Relaxed surfaces of CdHg3O4 (R-3m)

Miller indices refer to the conventional cell with roughly a = 3.5 Å, c = 37.9 Å. A slab's termination, or an adsorbate's site, needn't be the most stable one. Unless it was free, the lattice is the bulk crystal's, which may come from another functional.

A (10-14) slab (4 Cd, 12 Hg and 16 O atoms), relaxed in r2SCAN+rVV10:
32
Lattice="3.4997 0 0 0 13.1942 0 0 0 24.2717" pbc="T T F"
O 0 4.091 7.193
O 0 10.782 7.474
Hg 1.75 5.422 7.735
Hg 0 2.216 7.811
Hg 0 8.838 7.778
Cd 1.75 12.042 8.011
O 0 6.88 8.125
O 0 0.309 8.358
O 1.75 5.126 10.152
O 1.75 11.792 10.275
Hg 0 6.563 10.634
Hg 1.75 3.241 10.726
Hg 1.75 9.873 10.723
Cd 0 13.187 10.718
O 1.75 7.962 11.194
O 1.75 1.347 11.257
O 0 12.775 13.014
O 0 6.161 13.078
Hg 0 4.249 13.548
Hg 0 10.881 13.546
Cd 1.75 0.936 13.553
Hg 1.75 7.559 13.638
O 0 2.33 13.997
O 0 8.996 14.12
O 1.75 0.619 15.913
O 1.75 7.242 16.147
Cd 0 2.08 16.261
Hg 1.75 5.285 16.493
Hg 0 8.701 16.537
Hg 1.75 11.906 16.461
O 1.75 3.341 16.798
O 1.75 10.032 17.079

A (11-20) slab (6 Cd, 18 Hg and 24 O atoms), relaxed in r2SCAN+rVV10 with the first 16 atoms held:
48
Lattice="6.0616 0 0 2.0205 12.5602 0 0 0 23.1291" pbc="T T F"
Cd 0 0 10.69
O 2.021 1.122 10.69
Hg 2.021 3.095 10.69
O 2.021 5.068 10.69
Hg 4.041 6.28 10.69
O 6.062 7.492 10.69
Hg 6.062 9.466 10.69
O 6.062 11.438 10.69
Cd 3.031 0 12.439
O 5.051 1.122 12.439
Hg 5.051 3.095 12.439
O 5.051 5.068 12.439
Hg 1.01 6.28 12.439
O 3.031 7.492 12.439
Hg 3.031 9.466 12.439
O 3.031 11.438 12.439
O 2.353 5.103 6.981
Hg 4.041 6.28 7.034
O 5.729 7.458 6.981
Hg 2.146 3.129 7.18
Hg 5.937 9.431 7.18
O 1.8 1.185 7.325
O 6.282 11.376 7.325
Cd 0 0 7.458
Hg 1.01 6.28 8.802
Cd 3.031 0 8.908
O 5.204 5.132 8.894
O 2.878 7.428 8.894
O 4.977 1.196 9.009
Hg 5.141 3.163 8.972
Hg 2.941 9.397 8.972
O 3.105 11.365 9.009
O 1.947 1.196 14.12
O 6.136 11.365 14.12
Cd 0 0 14.222
Hg 2.11 3.163 14.157
O 2.173 5.132 14.236
O 5.909 7.428 14.236
Hg 5.972 9.397 14.157
Hg 4.041 6.28 14.327
Cd 3.031 0 15.671
O 4.831 1.185 15.804
O 3.251 11.376 15.804
Hg 5.176 3.129 15.949
Hg 2.906 9.431 15.949
O 5.384 5.103 16.148
Hg 1.01 6.28 16.095
O 2.698 7.458 16.148

A (10-11) slab (8 Cd, 24 Hg and 32 O atoms), relaxed in r2SCAN+rVV10 with the first 22 atoms held:
64
Lattice="6.9993 0 0 -1.7498 12.6007 0 0 0 26.4641" pbc="T T F"
O 1.75 7.711 11.121
O 5.249 7.711 11.121
Cd 1.75 0.243 11.722
Cd 5.249 0.243 11.722
O 0 5.376 12.322
O 3.5 5.376 12.322
Hg 0 3.409 12.48
Hg 3.5 3.409 12.48
O 0 1.442 12.639
O 3.5 1.442 12.639
Hg 1.75 6.665 13.232
Hg 5.249 6.665 13.232
O 0 11.887 13.826
O 3.5 11.887 13.826
Hg 0 9.921 13.984
Hg 3.5 9.921 13.984
O 0 7.954 14.142
O 3.5 7.954 14.142
Cd 0 0.486 14.743
Cd 3.5 0.486 14.743
O 1.75 5.619 15.343
O 5.249 5.619 15.343
Hg 1.744 7.645 7.743
O -0.243 7.955 7.691
Hg -0.165 9.961 7.75
O -0.029 11.92 7.798
O 3.54 11.894 7.805
O 3.738 7.927 7.915
Hg 3.672 9.939 7.875
Cd 3.51 0.17 8.805
Cd 0.02 0.251 8.836
O 2.282 5.376 9.053
O 5.805 5.296 9.186
Hg 2.065 3.439 9.41
Hg 5.569 3.373 9.523
O 5.256 1.418 9.687
O 1.799 1.48 9.666
Hg 3.836 6.457 10.056
Hg 0.248 6.465 10.179
O 1.738 11.656 10.807
O 5.251 11.659 10.807
Hg 1.691 9.684 10.948
Hg 5.206 9.681 10.935
Hg 1.793 3.648 15.529
Hg 5.308 3.645 15.516
O 1.749 1.671 15.657
O 5.261 1.674 15.657
Hg -0.248 6.865 16.285
Hg 3.163 6.873 16.408
O 5.2 11.85 16.798
O 1.744 11.912 16.777
Hg 1.431 9.956 16.941
Hg 4.934 9.891 17.054
O 1.194 8.034 17.278
O 4.718 7.953 17.411
Cd 1.73 0.478 17.628
Cd 5.239 0.559 17.659
O 3.261 5.403 18.55
Hg 3.327 3.391 18.589
O 0.029 1.41 18.666
O 3.459 1.435 18.659
Hg 0.165 3.369 18.714
Hg 5.255 5.685 18.722
O 0.243 5.374 18.773

A (01-12) slab (4 Cd, 12 Hg and 16 O atoms), relaxed in r2SCAN+rVV10 with the first 10 atoms held:
32
Lattice="3.4997 0 0 0 12.7216 0 0 0 26.9618" pbc="T T F"
Hg 1.75 5.398 11.985
Cd 0 11.759 11.985
O 0 6.434 13.175
O 1.75 12.706 13.16
Hg 1.75 1.932 13.474
Hg 0 8.383 13.488
O 1.75 3.881 13.787
O 0 10.33 13.801
Hg 0 4.917 14.977
Cd 1.75 11.278 14.977
O 0 6.75 7.324
Hg 0 8.66 7.82
O 0 10.612 8.186
Hg 0 5.517 8.899
Cd 1.75 11.653 9.043
O 0 0.235 9.917
Hg 0 2.201 10.145
O 1.75 6.754 10.285
O 0 4.17 10.48
Hg 1.75 8.684 10.706
O 1.75 10.631 11.067
O 0 12.405 15.895
Hg 0 1.631 16.256
O 1.75 6.145 16.482
O 0 3.561 16.677
Hg 1.75 8.114 16.817
O 1.75 10.08 17.044
Cd 0 11.384 17.918
Hg 1.75 4.797 18.063
O 1.75 12.425 18.775
Hg 1.75 1.655 19.141
O 1.75 3.564 19.638
